Relaxed surfaces of TlHfTe2 (R-3m)

Miller indices refer to the conventional cell with roughly a = 4.0 Å, c = 26.7 Å. A slab's termination, or an adsorbate's site, needn't be the most stable one. Unless it was free, the lattice is the bulk crystal's, which may come from another functional.

A (0001) slab (2 Hf, 4 Te and 2 Tl atoms), relaxed in r2SCAN with the first 3 atoms held:
8
Lattice="3.9612 0 0 -1.9806 3.4305 0 0 0 30.805" pbc="T T F"
Tl 0 0 13.944
Te 0 2.287 16.861
Hf 1.981 1.143 18.625
Te 0 0 7.566
Hf 0 2.287 9.291
Te 1.981 1.143 11.085
Te 0 0 20.399
Tl 0 2.287 23.219

A (1 0 -1 10) slab (7 Hf, 14 Te and 7 Tl atoms), relaxed in r2SCAN with the first 12 atoms held:
28
Lattice="3.9612 0 0 0 14.7775 0 0 0 29.3193" pbc="T T F"
Te 0 9.391 11.846
Tl 0 0 12.487
Hf 1.981 7.389 12.487
Te 0 5.386 13.128
Te 1.981 12.046 14.019
Tl 1.981 2.654 14.66
Hf 0 10.043 14.66
Te 1.981 8.041 15.3
Te 0 14.7 16.192
Tl 0 5.309 16.833
Hf 1.981 12.698 16.833
Te 0 10.695 17.473
Te 0 3.891 7.51
Te 0 0.009 8.15
Hf 1.981 2.03 8.426
Tl 0 11.132 8.946
Te 1.981 6.767 9.626
Hf 0 4.841 10.297
Tl 1.981 13.033 10.661
Te 1.981 2.777 11.066
Te 1.981 2.532 18.254
Tl 1.981 7.053 18.658
Hf 0 0.468 19.023
Te 1.981 13.32 19.693
Tl 0 8.954 20.373
Hf 1.981 3.279 20.894
Te 0 5.3 21.169
Te 0 1.418 21.81

A (10-17) slab (6 Hf, 12 Te and 6 Tl atoms), relaxed in r2SCAN with the first 8 atoms held:
24
Lattice="3.9612 0 0 -1.9806 12.3162 0 0 0 29.6171" pbc="T T F"
Tl 0 4.459 12.714
Te 1.981 1.5 13.741
Hf 1.981 11.732 14.018
Te 0 9.648 14.295
Tl 1.981 6.688 15.322
Te 0 3.729 16.348
Hf 1.981 1.645 16.625
Te 1.981 11.877 16.903
Te 0 5.279 8.401
Tl 0 1.576 8.497
Te 0 9.219 8.48
Hf 1.981 7.22 9.041
Tl 1.981 3.083 10.571
Te 1.981 11.625 11.086
Hf 0 9.594 11.411
Te 1.981 7.443 11.776
Tl 0 8.44 17.407
Te 1.981 5.874 18.929
Hf 0 3.692 19.234
Te 1.981 1.678 19.547
Tl 1.981 9.654 19.948
Hf 1.981 5.989 21.661
Te 0 3.995 22.183
Te 0 7.964 22.228
